Relaxed structures: I4/mmm SrO2(001) on P63mc ZnO(10-10)

4 cells of SrO2(001) on 3 of ZnO(10-10), with [110] along [0001]; the film is strained by +4.2% and −2.9% in the plane and +0.1% along its normal. The learned potential PET-MAD placed the film on the substrate, for up to three pairs of terminations. DFT then relaxed up to 6 Å on each side of the interface, with the rest of the substrate held and the rest of the film rigid, and the same atoms of each slab alone.

The interface (96 O, 24 Sr and 48 Zn atoms), relaxed in r2SCAN+rVV10:
168
Lattice="0 5.2019 0 -9.6961 0 0 0 0 53.76" pbc="T T F"
O -8.083 3.217 6.552
O -4.851 3.217 6.552
O -1.619 3.217 6.552
Zn -8.087 5.027 6.876
Zn -4.855 5.027 6.876
Zn -1.623 5.027 6.876
Zn -6.467 2.608 7.354
Zn -3.235 2.608 7.354
Zn -0.003 2.608 7.354
O -6.471 0.644 7.481
O -3.239 0.644 7.481
O -0.007 0.644 7.481
O -6.465 3.235 9.31
O -3.233 3.235 9.31
O -0.001 3.235 9.31
Zn -6.465 5.194 9.383
Zn -3.233 5.194 9.383
Zn -0.001 5.194 9.383
Zn -8.081 2.624 10.228
Zn -4.849 2.624 10.228
Zn -1.617 2.624 10.228
O -8.081 0.644 10.26
O -4.849 0.644 10.26
O -1.617 0.644 10.26
Zn -8.08 0.002 12.114
Zn -4.848 0.002 12.114
Zn -1.616 0.002 12.114
O -8.08 3.228 12.114
O -4.848 3.228 12.114
O -1.616 3.228 12.114
O -6.464 0.627 13.047
O -3.232 0.627 13.047
O 0 0.627 13.047
Zn -6.464 2.603 13.047
Zn -3.232 2.603 13.047
Zn 0 2.603 13.047
Zn -6.464 0.002 14.913
Zn -3.232 0.002 14.913
Zn 0 0.002 14.913
O -6.464 3.228 14.913
O -3.232 3.228 14.913
O 0 3.228 14.913
O -8.08 0.627 15.846
O -4.848 0.627 15.846
O -1.616 0.627 15.846
Zn -8.08 2.603 15.846
Zn -4.848 2.603 15.846
Zn -1.616 2.603 15.846
Zn -8.08 0.002 17.712
Zn -4.848 0.002 17.712
Zn -1.616 0.002 17.712
O -8.08 3.228 17.712
O -4.848 3.228 17.712
O -1.616 3.228 17.712
O -6.464 0.627 18.645
O -3.232 0.627 18.645
O 0 0.627 18.645
Zn -6.464 2.603 18.645
Zn -3.232 2.603 18.645
Zn 0 2.603 18.645
Zn -6.464 0.002 20.511
Zn -3.232 0.002 20.511
Zn 0 0.002 20.511
O -6.464 3.228 20.511
O -3.232 3.228 20.511
O 0 3.228 20.511
O -8.08 0.627 21.444
O -4.848 0.627 21.444
O -1.616 0.627 21.444
Zn -8.08 2.603 21.444
Zn -4.848 2.603 21.444
Zn -1.616 2.603 21.444
Zn -8.005 0.007 23.317
Zn -4.923 0.007 23.317
Zn -1.615 0.009 23.309
O -8.002 3.23 23.314
O -4.926 3.23 23.314
O -1.615 3.23 23.307
O -9.658 0.629 24.142
O -3.27 0.63 24.14
Zn -9.644 2.584 24.117
Zn -3.284 2.584 24.116
O -6.464 0.613 24.38
Zn -6.464 2.588 24.37
Zn -9.656 0.002 26.033
Zn -3.272 0.002 26.031
O -9.639 3.24 26.003
O -3.288 3.24 26.002
Zn -6.464 0.004 26.348
O -6.464 3.194 26.315
Zn -1.616 2.482 26.467
O -1.616 0.657 26.694
Zn -8.158 2.483 26.995
Zn -4.769 2.483 26.994
O -8.161 0.581 27.086
O -4.766 0.581 27.085
O -8.959 3.109 28.861
O -3.964 3.107 28.86
O -6.462 0.529 29.221
O -1.613 0.466 29.171
Sr -8.879 0.342 29.599
Sr -4.044 0.342 29.596
Sr -6.461 3.025 29.968
Sr -1.613 2.972 29.964
O -8.851 2.795 30.336
O -4.072 2.795 30.335
O -6.46 0.246 30.679
O -1.613 0.237 30.655
O -8.883 0.245 32.389
O -4.04 0.244 32.389
O -6.462 2.846 32.4
O -1.613 2.836 32.402
Sr -6.461 0.378 33.117
Sr -1.613 0.368 33.097
Sr -8.887 2.977 33.167
Sr -4.036 2.977 33.166
O -8.886 0.467 33.867
O -4.037 0.467 33.867
O -6.462 3.068 33.867
O -1.613 3.068 33.867
O -6.462 0.467 35.692
O -1.613 0.467 35.692
O -8.886 3.068 35.692
O -4.037 3.068 35.692
Sr -8.886 0.467 36.442
Sr -4.037 0.467 36.442
Sr -6.462 3.068 36.442
Sr -1.613 3.068 36.442
O -6.462 0.467 37.192
O -1.613 0.467 37.192
O -8.886 3.068 37.192
O -4.037 3.068 37.192
O -8.886 0.467 39.017
O -4.037 0.467 39.017
O -6.462 3.068 39.017
O -1.613 3.068 39.017
Sr -6.462 0.467 39.767
Sr -1.613 0.467 39.767
Sr -8.886 3.068 39.767
Sr -4.037 3.068 39.767
O -8.886 0.467 40.517
O -4.037 0.467 40.517
O -6.462 3.068 40.517
O -1.613 3.068 40.517
O -6.462 0.467 42.342
O -1.613 0.467 42.342
O -8.886 3.068 42.342
O -4.037 3.068 42.342
Sr -8.888 0.468 43.082
Sr -4.04 0.468 43.082
Sr -6.464 3.068 43.082
Sr -1.616 3.068 43.082
O -6.465 0.468 43.833
O -1.617 0.468 43.833
O -8.889 3.069 43.833
O -4.041 3.069 43.833
O -8.886 0.467 45.668
O -4.037 0.467 45.668
O -6.462 3.068 45.668
O -1.613 3.068 45.668
Sr -6.461 0.459 46.381
Sr -1.613 0.459 46.381
Sr -8.885 3.059 46.381
Sr -4.037 3.059 46.381
O -8.886 0.452 47.177
O -4.037 0.452 47.177
O -6.461 3.053 47.177
O -1.613 3.053 47.177

The strained slab of I4/mmm SrO2(001) alone (48 O and 24 Sr atoms), relaxed in r2SCAN+rVV10:
72
Lattice="0 5.2019 0 -9.6961 0 0 0 0 32" pbc="T T F"
O -6.46 0.515 6.957
O -1.612 0.516 6.958
O -8.884 3.116 6.958
O -4.036 3.117 6.958
Sr -8.884 0.535 7.757
Sr -4.036 0.535 7.756
Sr -6.46 3.136 7.757
Sr -1.612 3.136 7.757
O -6.46 0.576 8.459
O -1.612 0.575 8.459
O -8.884 3.177 8.458
O -4.036 3.177 8.459
O -8.885 0.684 10.29
O -4.037 0.685 10.29
O -6.461 3.285 10.29
O -1.613 3.286 10.29
Sr -6.461 0.544 11.018
Sr -1.613 0.544 11.019
Sr -8.885 3.145 11.019
Sr -4.037 3.146 11.018
O -8.885 0.434 11.756
O -4.037 0.434 11.756
O -6.461 3.035 11.756
O -1.613 3.035 11.756
O -6.461 0.434 13.581
O -1.613 0.434 13.581
O -8.885 3.035 13.581
O -4.037 3.035 13.581
Sr -8.885 0.434 14.331
Sr -4.037 0.434 14.331
Sr -6.461 3.035 14.331
Sr -1.613 3.035 14.331
O -6.461 0.434 15.081
O -1.613 0.434 15.081
O -8.885 3.035 15.081
O -4.037 3.035 15.081
O -8.885 0.434 16.905
O -4.037 0.434 16.905
O -6.461 3.035 16.905
O -1.613 3.035 16.905
Sr -6.461 0.434 17.655
Sr -1.613 0.434 17.655
Sr -8.885 3.035 17.655
Sr -4.037 3.035 17.655
O -8.885 0.434 18.406
O -4.037 0.434 18.406
O -6.461 3.035 18.406
O -1.613 3.035 18.406
O -6.461 0.434 20.23
O -1.613 0.434 20.23
O -8.885 3.035 20.23
O -4.037 3.035 20.23
Sr -8.887 0.435 20.971
Sr -4.039 0.435 20.971
Sr -6.463 3.035 20.971
Sr -1.615 3.035 20.971
O -6.464 0.435 21.722
O -1.616 0.435 21.722
O -8.888 3.036 21.722
O -4.04 3.036 21.722
O -8.885 0.434 23.557
O -4.037 0.434 23.557
O -6.461 3.035 23.557
O -1.613 3.035 23.557
Sr -6.46 0.426 24.269
Sr -1.612 0.426 24.269
Sr -8.884 3.026 24.269
Sr -4.036 3.026 24.269
O -8.885 0.419 25.065
O -4.037 0.419 25.065
O -6.46 3.02 25.065
O -1.613 3.02 25.065
